Relaxed structures from a DFT study of CH3C(C)C(CH)CH3 adsorbed on Ru/Si-terminated CsCl-type RuSi(110)

They can include metastable forms and reference structures, such as a clean host or a free molecule. Learned potentials proposed many of the starting structures, and made any amorphous part.

A slab (C6H7Ru32Si32), relaxed in rev-vdW-DF2 with the first 32 atoms held:
77
Lattice="10.1525 0 0 -3.3842 9.5719 0 0 0 25" pbc="T T F"
Ru 0.846 1.196 6
Si 3.384 1.196 6
Ru 5.922 1.196 6
Si 8.46 1.196 6
Si 0 3.59 6
Ru 2.538 3.59 6
Si 5.076 3.59 6
Ru 7.614 3.59 6
Ru -0.846 5.982 6
Si 1.692 5.982 6
Ru 4.23 5.982 6
Si 6.768 5.982 6
Si -1.692 8.375 6
Ru 0.846 8.375 6
Si 3.384 8.375 6
Ru 5.922 8.375 6
Si 0 0 8.072
Ru 2.538 0 8.072
Si 5.076 0 8.072
Ru 7.614 0 8.072
Ru -0.846 2.393 8.072
Si 1.692 2.393 8.072
Ru 4.23 2.393 8.072
Si 6.768 2.393 8.072
Si -1.692 4.786 8.072
Ru 0.846 4.786 8.072
Si 3.384 4.786 8.072
Ru 5.922 4.786 8.072
Ru -2.538 7.179 8.072
Si 0 7.179 8.072
Ru 2.538 7.179 8.072
Si 5.076 7.179 8.072
Ru 0.825 1.215 10.072
Ru 5.928 1.186 10.067
Ru 2.547 3.592 10.114
Ru 7.626 3.595 10.088
Ru 4.231 6.002 10.081
Ru 0.846 8.35 10.145
Ru 5.915 8.399 10.066
Si 3.388 1.196 10.151
Si 8.461 1.201 10.173
Si -0.007 3.591 10.175
Si 5.085 3.595 10.184
Ru -0.801 5.965 10.191
Si 1.706 5.968 10.204
Si 6.75 5.976 10.164
Si -1.731 8.393 10.162
Si 3.394 8.383 10.163
Ru 7.61 0.006 12.109
Ru 2.483 0.072 12.098
Ru 4.28 2.329 12.101
Ru -0.841 2.414 12.126
Ru 5.951 4.77 12.133
Ru 7.505 7.184 12.107
Si 1.685 2.369 12.184
Si 6.778 2.377 12.231
Ru 2.633 7.122 12.174
Si 1.684 9.537 12.217
Si 6.739 9.57 12.235
Ru 1.005 4.74 12.281
Si -1.65 4.815 12.29
Si 5.046 7.105 12.344
Si -0.277 7.356 12.29
Si 3.498 4.691 12.452
C 0.934 6.502 13.327
C 2.3 4.39 14.037
C 1.803 6.724 14.428
H 2.518 3.422 14.503
C 2.473 5.527 14.852
H 1.139 8.732 14.883
C 1.712 7.918 15.347
H 2.705 8.305 15.619
H 4.163 6.165 15.999
C 3.297 5.486 16.097
H 3.675 4.475 16.292
H 1.194 7.635 16.28
H 2.724 5.832 16.972

A slab (C6H7Ru32Si32), relaxed in rev-vdW-DF2 with the first 32 atoms held:
77
Lattice="10.1525 0 0 -3.3842 9.5719 0 0 0 25" pbc="T T F"
Ru 0.846 1.196 6
Si 3.384 1.196 6
Ru 5.922 1.196 6
Si 8.46 1.196 6
Si 0 3.59 6
Ru 2.538 3.59 6
Si 5.076 3.59 6
Ru 7.614 3.59 6
Ru -0.846 5.982 6
Si 1.692 5.982 6
Ru 4.23 5.982 6
Si 6.768 5.982 6
Si -1.692 8.375 6
Ru 0.846 8.375 6
Si 3.384 8.375 6
Ru 5.922 8.375 6
Si 0 0 8.072
Ru 2.538 0 8.072
Si 5.076 0 8.072
Ru 7.614 0 8.072
Ru -0.846 2.393 8.072
Si 1.692 2.393 8.072
Ru 4.23 2.393 8.072
Si 6.768 2.393 8.072
Si -1.692 4.786 8.072
Ru 0.846 4.786 8.072
Si 3.384 4.786 8.072
Ru 5.922 4.786 8.072
Ru -2.538 7.179 8.072
Si 0 7.179 8.072
Ru 2.538 7.179 8.072
Si 5.076 7.179 8.072
Ru 0.848 1.204 10.082
Ru 5.927 1.198 10.071
Si 8.449 1.191 10.143
Ru 2.522 3.601 10.122
Ru 7.644 3.608 10.139
Ru 4.218 5.994 10.072
Si 6.728 6.005 10.143
Ru 0.858 8.337 10.146
Ru 5.898 8.398 10.067
Si 3.399 1.178 10.163
Si -0.002 3.572 10.176
Si 5.082 3.581 10.156
Ru -0.803 5.959 10.216
Si 1.7 5.982 10.18
Si -1.718 8.403 10.154
Si 3.383 8.373 10.171
Ru 7.593 0.035 12.107
Ru 4.288 2.362 12.113
Ru 5.883 4.789 12.1
Ru 7.499 7.256 12.101
Ru -0.84 9.57 12.116
Ru -0.755 2.339 12.155
Si 1.815 2.309 12.22
Ru 2.642 7.079 12.152
Si 1.698 9.558 12.21
Si 0.007 0.04 12.331
Si 6.825 2.437 12.26
Ru 1.041 4.634 12.325
Si 3.485 4.704 12.269
Si 8.235 4.972 12.285
Si -0.267 7.245 12.339
Si 5.049 7.178 12.279
C -0.758 4.043 13.335
C 0.897 6.499 13.591
H 1.666 7.282 13.917
C 0.142 4.214 14.426
C 0.986 5.372 14.495
H -0.428 2.323 15.264
H 1.315 2.653 15.395
C 0.314 3.111 15.441
H 2.78 6.212 15.367
H 2.617 4.459 15.612
C 2.06 5.405 15.556
H 0.184 3.515 16.458
H 1.598 5.577 16.543

A slab (C6H7Ru32Si32), relaxed in rev-vdW-DF2 with the first 32 atoms held:
77
Lattice="10.1525 0 0 -3.3842 9.5719 0 0 0 25" pbc="T T F"
Ru 0.846 1.196 6
Si 3.384 1.196 6
Ru 5.922 1.196 6
Si 8.46 1.196 6
Si 0 3.59 6
Ru 2.538 3.59 6
Si 5.076 3.59 6
Ru 7.614 3.59 6
Ru -0.846 5.982 6
Si 1.692 5.982 6
Ru 4.23 5.982 6
Si 6.768 5.982 6
Si -1.692 8.375 6
Ru 0.846 8.375 6
Si 3.384 8.375 6
Ru 5.922 8.375 6
Si 0 0 8.072
Ru 2.538 0 8.072
Si 5.076 0 8.072
Ru 7.614 0 8.072
Ru -0.846 2.393 8.072
Si 1.692 2.393 8.072
Ru 4.23 2.393 8.072
Si 6.768 2.393 8.072
Si -1.692 4.786 8.072
Ru 0.846 4.786 8.072
Si 3.384 4.786 8.072
Ru 5.922 4.786 8.072
Ru -2.538 7.179 8.072
Si 0 7.179 8.072
Ru 2.538 7.179 8.072
Si 5.076 7.179 8.072
Ru 0.84 1.186 10.094
Ru 5.924 1.216 10.073
Ru 2.514 3.589 10.103
Ru 7.616 3.584 10.084
Ru -0.838 5.975 10.087
Ru 4.213 5.98 10.083
Ru 0.884 8.4 10.074
Ru 5.913 8.375 10.096
Si 3.37 1.194 10.185
Si 8.458 1.204 10.168
Si 0 3.577 10.195
Si 5.08 3.586 10.164
Si 1.661 5.984 10.235
Si 6.763 5.979 10.16
Si -1.662 8.361 10.227
Si 3.401 8.383 10.18
Ru 7.592 0.044 12.108
Ru 4.241 2.396 12.117
Ru 9.29 2.385 12.127
Ru 5.928 4.778 12.113
Ru 7.599 7.161 12.136
Ru 2.472 0.061 12.155
Si 5.067 0.068 12.197
Ru 0.875 4.779 12.186
Si 3.421 4.771 12.186
Si 8.437 4.756 12.173
Ru 2.645 7.136 12.16
Si 6.747 9.56 12.242
Si 1.68 2.399 12.287
Si 6.763 2.406 12.273
Si 5.092 7.171 12.275
Si -0.356 6.97 12.982
C 1.062 8.208 13.273
C 0.385 5.758 14.199
C 1.955 7.637 14.271
H 3.213 9.377 14.582
C 1.579 6.308 14.725
H -0.096 4.957 14.766
C 2.913 8.454 15.106
H 3.828 7.903 15.361
H 3.422 5.631 15.619
C 2.339 5.631 15.824
H 2.008 4.593 15.951
H 2.421 8.756 16.05
H 2.198 6.168 16.778

A slab (C6H7Ru32Si32), relaxed in rev-vdW-DF2 with the first 32 atoms held:
77
Lattice="10.1525 0 0 -3.3842 9.5719 0 0 0 25" pbc="T T F"
Ru 0.846 1.196 6
Si 3.384 1.196 6
Ru 5.922 1.196 6
Si 8.46 1.196 6
Si 0 3.59 6
Ru 2.538 3.59 6
Si 5.076 3.59 6
Ru 7.614 3.59 6
Ru -0.846 5.982 6
Si 1.692 5.982 6
Ru 4.23 5.982 6
Si 6.768 5.982 6
Si -1.692 8.375 6
Ru 0.846 8.375 6
Si 3.384 8.375 6
Ru 5.922 8.375 6
Si 0 0 8.072
Ru 2.538 0 8.072
Si 5.076 0 8.072
Ru 7.614 0 8.072
Ru -0.846 2.393 8.072
Si 1.692 2.393 8.072
Ru 4.23 2.393 8.072
Si 6.768 2.393 8.072
Si -1.692 4.786 8.072
Ru 0.846 4.786 8.072
Si 3.384 4.786 8.072
Ru 5.922 4.786 8.072
Ru -2.538 7.179 8.072
Si 0 7.179 8.072
Ru 2.538 7.179 8.072
Si 5.076 7.179 8.072
Ru 0.815 1.208 10.066
Ru 5.905 1.155 10.143
Ru 2.522 3.594 10.081
Ru 7.61 3.57 10.076
Ru -0.825 5.977 10.114
Ru 4.229 5.971 10.083
Si -1.721 8.394 10.149
Ru 5.905 8.378 10.079
Si 3.349 1.228 10.15
Si 8.463 1.212 10.151
Si 0.009 3.603 10.178
Si 5.095 3.587 10.162
Si 1.717 5.982 10.228
Si 6.79 5.966 10.156
Ru 0.873 8.328 10.226
Si 3.406 8.385 10.181
Ru 2.421 0.089 12.104
Ru 4.213 2.435 12.107
Ru 9.288 2.413 12.113
Ru 5.978 4.751 12.117
Ru 7.608 7.184 12.093
Si 3.469 4.719 12.244
Si -1.655 4.814 12.238
Ru 0.925 4.809 12.178
Si 5.203 7.115 12.211
Ru 4.303 9.531 12.173
Si 4.826 0.143 12.272
Si 6.752 2.338 12.26
Si 1.683 2.483 12.301
Ru 2.835 7.06 12.257
Si -0.159 7.365 12.339
Si 6.72 9.559 12.323
C 2.667 8.882 13.325
C 0.663 6.503 13.759
H -0.042 5.947 14.398
C 1.917 6.767 14.449
C 2.766 7.925 14.378
H 4.444 8.997 15.184
H 4.608 7.233 15.344
H 1.681 4.826 15.379
C 3.892 8.069 15.38
H 3.331 5.472 15.499
C 2.266 5.744 15.515
H 3.481 8.108 16.402
H 2.048 6.158 16.514

A slab (C6H7Ru32Si32), relaxed in rev-vdW-DF2 with the first 32 atoms held:
77
Lattice="10.1525 0 0 -3.3842 9.5719 0 0 0 25" pbc="T T F"
Ru 0.846 1.196 6
Si 3.384 1.196 6
Ru 5.922 1.196 6
Si 8.46 1.196 6
Si 0 3.59 6
Ru 2.538 3.59 6
Si 5.076 3.59 6
Ru 7.614 3.59 6
Ru -0.846 5.982 6
Si 1.692 5.982 6
Ru 4.23 5.982 6
Si 6.768 5.982 6
Si -1.692 8.375 6
Ru 0.846 8.375 6
Si 3.384 8.375 6
Ru 5.922 8.375 6
Si 0 0 8.072
Ru 2.538 0 8.072
Si 5.076 0 8.072
Ru 7.614 0 8.072
Ru -0.846 2.393 8.072
Si 1.692 2.393 8.072
Ru 4.23 2.393 8.072
Si 6.768 2.393 8.072
Si -1.692 4.786 8.072
Ru 0.846 4.786 8.072
Si 3.384 4.786 8.072
Ru 5.922 4.786 8.072
Ru -2.538 7.179 8.072
Si 0 7.179 8.072
Ru 2.538 7.179 8.072
Si 5.076 7.179 8.072
Ru 0.834 1.199 10.091
Ru 5.928 1.195 10.078
Ru 2.55 3.58 10.087
Ru -0.852 5.969 10.144
Ru 4.233 5.97 10.101
Ru 0.844 8.362 10.08
Ru 5.893 8.381 10.071
Si 3.396 1.183 10.174
Si 8.469 1.186 10.182
Si 0.018 3.597 10.183
Si 5.074 3.596 10.184
Ru 7.624 3.588 10.162
Si 1.699 5.99 10.16
Si 6.725 6.02 10.179
Si -1.692 8.4 10.153
Si 3.38 8.377 10.172
Ru 7.597 0.005 12.124
Ru 4.25 2.369 12.109
Ru 2.527 7.163 12.112
Ru -2.569 7.314 12.104
Ru -0.826 9.539 12.122
Ru -0.739 2.346 12.183
Si 1.783 2.32 12.222
Ru 0.929 4.704 12.177
Ru 5.857 4.773 12.181
Si 8.232 5.048 12.188
Si 5.073 7.174 12.239
Si 6.823 2.353 12.264
Si 3.351 4.774 12.308
Si 0.001 7.142 12.276
Si 1.689 9.549 12.271
Si 0.019 0.054 12.39
C -0.758 4.185 13.279
C 6.517 3.547 13.909
C -1.111 3.303 14.333
H 5.571 3.352 14.43
C 7.618 3.165 14.694
H 0.935 3.055 14.955
C -0.072 2.887 15.355
H -0.157 1.832 15.649
H 7.665 1.396 15.91
C 7.326 2.445 15.982
H 6.253 2.441 16.207
H -0.172 3.499 16.269
H 7.868 2.892 16.829
